Relaxed structures: Pm-3m HoTl(111) on I4/mmm Pt2Si(101)

4 cells of HoTl(111) on 7 of Pt2Si(101), with [1-10] along [15-1]; the film is strained by +3.3% and −1.3% in the plane and −0.5% along its normal. The learned potential PET-MAD placed the film on the substrate, for up to three pairs of terminations. DFT then relaxed up to 6 Å on each side of the interface, with the rest of the substrate held and the rest of the film rigid, and the same atoms of each slab alone.

The interface (24 Ho, 56 Pt, 28 Si and 24 Tl atoms), relaxed in r2SCAN+rVV10:
132
Lattice="-9.8447 3.5694 0 -7.8758 -7.1388 0 0 0 38.4" pbc="T T F"
Pt -9.848 -5.553 6.892
Pt -15.754 -1.983 6.892
Pt -11.816 -1.983 6.892
Pt -7.878 -1.983 6.892
Pt -3.941 -1.983 6.892
Pt -9.848 1.586 6.892
Pt -5.91 1.586 6.892
Si -7.877 -6.762 7.371
Si -13.784 -3.193 7.371
Si -9.846 -3.193 7.371
Si -5.908 -3.193 7.371
Si -11.815 0.376 7.371
Si -7.877 0.376 7.371
Si -3.939 0.376 7.371
Pt -11.815 -4.35 8.332
Pt -7.877 -4.35 8.332
Pt -13.784 -0.781 8.332
Pt -9.846 -0.781 8.332
Pt -5.909 -0.781 8.332
Pt -1.971 -0.781 8.332
Pt -7.877 2.788 8.332
Pt -7.877 -6.721 9.908
Pt -13.783 -3.152 9.908
Pt -9.845 -3.152 9.908
Pt -5.908 -3.152 9.908
Pt -11.814 0.417 9.908
Pt -7.876 0.417 9.908
Pt -3.939 0.418 9.908
Si -11.814 -4.371 10.74
Si -7.876 -4.371 10.74
Si -13.783 -0.802 10.74
Si -9.845 -0.802 10.74
Si -5.907 -0.802 10.74
Si -1.969 -0.802 10.74
Si -7.876 2.768 10.74
Pt -9.845 -5.586 11.545
Pt -15.752 -2.017 11.545
Pt -11.814 -2.017 11.545
Pt -7.876 -2.017 11.545
Pt -3.938 -2.017 11.545
Pt -9.845 1.553 11.545
Pt -5.907 1.553 11.545
Pt -11.814 -4.5 13.187
Pt -7.876 -4.5 13.187
Pt -13.783 -0.931 13.187
Pt -9.845 -0.931 13.187
Pt -5.907 -0.931 13.187
Pt -1.969 -0.931 13.187
Pt -7.876 2.639 13.187
Si -9.82 -5.684 14.03
Si -15.771 -2.152 13.984
Si -11.81 -2.155 14.035
Si -7.916 -2.14 14.028
Si -3.932 -2.138 13.986
Si -9.826 1.42 14.006
Si -5.907 1.442 13.972
Pt -3.897 0.224 14.747
Pt -5.927 -3.306 14.751
Pt -11.814 0.207 14.779
Pt -7.843 0.169 14.839
Pt -7.934 -6.94 14.872
Pt -9.86 -3.351 14.906
Pt -13.782 -3.283 14.865
Pt -5.772 1.399 16.321
Pt -3.919 -2.139 16.417
Pt -15.874 -1.979 16.355
Pt -9.829 1.27 16.407
Pt -7.779 -2.225 16.541
Pt -11.836 -1.991 16.537
Pt -9.996 -5.784 16.55
Si -5.742 -3.357 17.216
Si -4.079 0.055 17.23
Pt -7.8 2.702 17.246
Si -11.828 0.4 17.261
Si -0.268 0.006 17.429
Si -7.608 0.171 17.398
Si -9.874 -3.331 17.454
Si -13.905 -2.801 17.523
Pt -12.003 -4.303 18.047
Pt -8.018 -4.708 18.123
Pt -9.674 -1 18.137
Pt -15.038 -1.252 19.118
Pt -5.687 0.403 19.068
Pt -10.917 1.893 19.069
Ho -7.121 -2.086 19.418
Ho -10.296 -6.256 19.473
Ho -12.188 -1.367 19.508
Ho -7.933 2.871 19.795
Tl -3.917 -2.048 20.092
Tl -12.672 -4.18 20.801
Tl -9.178 -0.103 20.768
Tl -7.713 -5.201 20.867
Ho -9.873 -3.096 21.75
Ho -14.69 -1.277 21.845
Ho -5.938 0.246 21.776
Ho -10.934 2.239 21.823
Tl -6.869 -2.592 22.819
Tl -11.794 -0.672 22.798
Tl -3.036 0.976 22.802
Tl -7.865 2.811 22.986
Ho -7.901 -5.519 23.915
Ho -12.761 -3.704 23.879
Ho -3.94 -1.933 23.946
Ho -8.821 -0.157 23.908
Tl -9.804 -3.098 25.005
Tl -14.727 -1.313 25.005
Tl -5.866 0.472 25.005
Tl -10.789 2.256 25.005
Ho -10.789 -6.072 26.077
Ho -15.711 -4.287 26.077
Ho -6.851 -2.503 26.077
Ho -11.773 -0.718 26.077
Tl -7.8 -5.455 27.172
Tl -12.722 -3.671 27.172
Tl -3.862 -1.886 27.172
Tl -8.784 -0.101 27.172
Ho -9.752 -3.065 28.229
Ho -14.674 -1.28 28.229
Ho -5.814 0.504 28.229
Ho -10.736 2.289 28.229
Tl -10.725 -6.034 29.564
Tl -15.648 -4.25 29.564
Tl -6.787 -2.465 29.564
Tl -11.71 -0.68 29.564
Ho -7.744 -5.415 30.429
Ho -12.666 -3.63 30.429
Ho -3.806 -1.845 30.429
Ho -8.728 -0.061 30.429
Tl -9.677 -3.009 31.398
Tl -14.599 -1.224 31.398
Tl -5.739 0.561 31.398
Tl -10.661 2.345 31.398

The strained slab of Pm-3m HoTl(111) alone (24 Ho and 24 Tl atoms), relaxed in r2SCAN+rVV10:
48
Lattice="-9.8447 3.5694 0 -7.8758 -7.1388 0 0 0 25.6" pbc="T T F"
Ho -6.924 -2.648 7.078
Ho -11.844 -0.862 7.077
Ho -2.984 0.924 7.079
Ho -7.906 2.707 7.079
Tl -7.88 -5.605 7.521
Tl -12.803 -3.818 7.52
Tl -3.943 -2.034 7.518
Tl -8.865 -0.249 7.52
Ho -9.838 -3.213 8.882
Ho -14.756 -1.429 8.88
Ho -5.898 0.352 8.879
Ho -10.823 2.137 8.879
Tl -6.849 -2.58 10.099
Tl -11.772 -0.796 10.099
Tl -2.909 0.987 10.099
Tl -7.833 2.774 10.098
Ho -7.808 -5.51 11.079
Ho -12.732 -3.728 11.08
Ho -3.872 -1.941 11.081
Ho -8.793 -0.154 11.08
Tl -9.735 -3.068 12.187
Tl -14.657 -1.284 12.187
Tl -5.797 0.501 12.187
Tl -10.719 2.286 12.187
Ho -10.719 -6.043 13.258
Ho -15.641 -4.258 13.258
Ho -6.781 -2.473 13.258
Ho -11.703 -0.689 13.258
Tl -7.73 -5.426 14.354
Tl -12.652 -3.641 14.354
Tl -3.792 -1.857 14.354
Tl -8.714 -0.072 14.354
Ho -9.682 -3.036 15.411
Ho -14.605 -1.251 15.411
Ho -5.744 0.534 15.411
Ho -10.667 2.318 15.411
Tl -10.655 -6.005 16.745
Tl -15.578 -4.22 16.745
Tl -6.718 -2.436 16.745
Tl -11.64 -0.651 16.745
Ho -7.674 -5.385 17.611
Ho -12.596 -3.601 17.611
Ho -3.736 -1.816 17.611
Ho -8.658 -0.031 17.611
Tl -9.607 -2.979 18.58
Tl -14.53 -1.195 18.58
Tl -5.669 0.59 18.58
Tl -10.592 2.375 18.58

The interface (24 Ho, 56 Pt, 28 Si and 24 Tl atoms), relaxed in r2SCAN+rVV10:
132
Lattice="-9.8447 3.5694 0 -7.8758 -7.1388 0 0 0 38.4" pbc="T T F"
Pt -9.848 -5.553 6.921
Pt -15.754 -1.983 6.921
Pt -11.816 -1.983 6.921
Pt -7.878 -1.983 6.921
Pt -3.941 -1.983 6.921
Pt -9.848 1.586 6.921
Pt -5.91 1.586 6.921
Si -7.877 -6.762 7.401
Si -13.784 -3.193 7.401
Si -9.846 -3.193 7.401
Si -5.908 -3.193 7.401
Si -11.815 0.376 7.401
Si -7.877 0.376 7.401
Si -3.939 0.376 7.401
Pt -11.815 -4.35 8.361
Pt -7.877 -4.35 8.361
Pt -13.784 -0.781 8.361
Pt -9.846 -0.781 8.361
Pt -5.909 -0.781 8.361
Pt -1.971 -0.781 8.361
Pt -7.877 2.788 8.361
Pt -7.877 -6.721 9.937
Pt -13.783 -3.152 9.937
Pt -9.845 -3.152 9.937
Pt -5.908 -3.152 9.937
Pt -11.814 0.417 9.937
Pt -7.876 0.417 9.937
Pt -3.939 0.418 9.937
Si -11.814 -4.371 10.769
Si -7.876 -4.371 10.769
Si -13.783 -0.802 10.769
Si -9.845 -0.802 10.769
Si -5.907 -0.802 10.769
Si -1.969 -0.802 10.769
Si -7.876 2.768 10.769
Pt -9.845 -5.586 11.574
Pt -15.752 -2.017 11.574
Pt -11.814 -2.017 11.574
Pt -7.876 -2.017 11.574
Pt -3.938 -2.017 11.574
Pt -9.845 1.553 11.574
Pt -5.907 1.553 11.574
Pt -11.814 -4.5 13.217
Pt -7.876 -4.5 13.217
Pt -13.783 -0.931 13.217
Pt -9.845 -0.931 13.217
Pt -5.907 -0.931 13.217
Pt -1.969 -0.931 13.217
Pt -7.876 2.639 13.217
Si -9.829 -5.712 14.029
Si -3.934 -2.164 14.024
Si -15.754 -2.145 14.035
Si -11.81 -2.15 14.033
Si -7.873 -2.145 14.028
Si -9.848 1.423 14.026
Si -5.912 1.431 14.022
Pt -3.932 0.211 14.822
Pt -7.874 -6.933 14.867
Pt -9.839 -3.361 14.862
Pt -5.916 -3.366 14.861
Pt -13.782 -3.345 14.856
Pt -11.809 0.192 14.863
Pt -7.876 0.216 14.857
Pt -3.944 -2.19 16.442
Pt -5.884 1.438 16.436
Pt -9.832 -5.755 16.463
Pt -15.757 -2.168 16.452
Pt -11.799 -2.219 16.478
Pt -7.869 -2.159 16.46
Pt -9.867 1.4 16.452
Si -3.928 0.211 17.243
Si -7.938 -6.936 17.431
Si -13.732 -3.389 17.399
Si -9.842 -3.374 17.374
Si -5.902 -3.306 17.403
Si -11.82 0.188 17.366
Si -7.883 0.235 17.355
Pt -7.835 -4.542 18.039
Pt -13.804 -1.033 18.023
Pt -5.873 -0.931 17.999
Pt -7.898 2.63 17.987
Pt -9.836 -0.987 18.051
Pt -2.032 -1.007 18.078
Pt -11.788 -4.645 18.167
Ho -11.797 -2.288 19.765
Ho -7.707 -2.025 19.779
Ho -9.898 1.456 19.762
Tl -15.777 -2.243 19.926
Tl -6.601 1.206 19.977
Tl -13.047 0.571 20.149
Tl -9.541 -4.51 20.223
Ho -3.669 0.162 20.208
Tl -8.793 -6.78 22.037
Tl -9.786 -0.894 22.006
Tl -13.438 -4.019 22.069
Tl -5.329 -2.259 22.083
Ho -6.948 0.197 22.892
Ho -10.515 -3.868 23.003
Ho -15.735 -1.838 22.961
Ho -11.944 1.281 22.967
Tl -3.857 0.381 23.928
Tl -7.774 -2.985 24.087
Tl -12.685 -1.524 24.11
Tl -8.922 2.253 24.093
Ho -8.78 -6.1 25.161
Ho -13.702 -4.315 25.161
Ho -4.842 -2.53 25.161
Ho -9.764 -0.746 25.161
Tl -10.748 -3.72 26.232
Tl -15.671 -1.935 26.232
Tl -6.811 -0.151 26.232
Tl -11.733 1.634 26.232
Ho -7.756 -3.099 27.377
Ho -12.678 -1.314 27.377
Ho -3.818 0.47 27.377
Ho -8.74 2.255 27.377
Tl -8.706 -6.052 28.341
Tl -13.628 -4.267 28.341
Tl -4.768 -2.483 28.341
Tl -9.691 -0.698 28.341
Ho -10.651 -3.656 29.556
Ho -15.573 -1.871 29.556
Ho -6.713 -0.087 29.556
Ho -11.635 1.698 29.556
Tl -7.704 -3.064 30.923
Tl -12.627 -1.28 30.923
Tl -3.767 0.505 30.923
Tl -8.689 2.29 30.923
Ho -8.659 -6.021 31.408
Ho -13.582 -4.237 31.408
Ho -4.721 -2.452 31.408
Ho -9.644 -0.667 31.408

The strained slab of Pm-3m HoTl(111) alone (24 Ho and 24 Tl atoms), relaxed in r2SCAN+rVV10:
48
Lattice="-9.8447 3.5694 0 -7.8758 -7.1388 0 0 0 25.6" pbc="T T F"
Tl -10.827 -3.805 7.087
Tl -15.746 -2.027 7.087
Tl -6.888 -0.244 7.088
Tl -11.81 1.551 7.087
Ho -7.837 -3.188 8.173
Ho -12.76 -1.395 8.174
Ho -3.902 0.389 8.173
Ho -8.82 2.166 8.173
Tl -8.801 -6.144 8.964
Tl -13.724 -4.349 8.967
Tl -4.864 -2.566 8.966
Tl -9.784 -0.79 8.966
Ho -10.751 -3.75 10.236
Ho -15.675 -1.961 10.236
Ho -6.814 -0.176 10.236
Ho -11.736 1.604 10.235
Tl -7.801 -3.149 11.341
Tl -12.724 -1.366 11.341
Tl -3.863 0.419 11.341
Tl -8.786 2.205 11.341
Ho -8.741 -6.086 12.337
Ho -13.663 -4.302 12.337
Ho -4.803 -2.517 12.337
Ho -9.725 -0.733 12.337
Tl -10.71 -3.707 13.408
Tl -15.632 -1.922 13.408
Tl -6.772 -0.138 13.408
Tl -11.694 1.647 13.408
Ho -7.717 -3.086 14.553
Ho -12.639 -1.301 14.553
Ho -3.779 0.484 14.553
Ho -8.702 2.268 14.553
Tl -8.668 -6.039 15.518
Tl -13.59 -4.254 15.518
Tl -4.73 -2.469 15.518
Tl -9.652 -0.685 15.518
Ho -10.612 -3.643 16.732
Ho -15.535 -1.858 16.732
Ho -6.674 -0.073 16.732
Ho -11.597 1.711 16.732
Tl -7.666 -3.051 18.099
Tl -12.588 -1.266 18.099
Tl -3.728 0.518 18.099
Tl -8.65 2.303 18.099
Ho -8.621 -6.008 18.584
Ho -13.543 -4.223 18.584
Ho -4.683 -2.439 18.584
Ho -9.605 -0.654 18.584
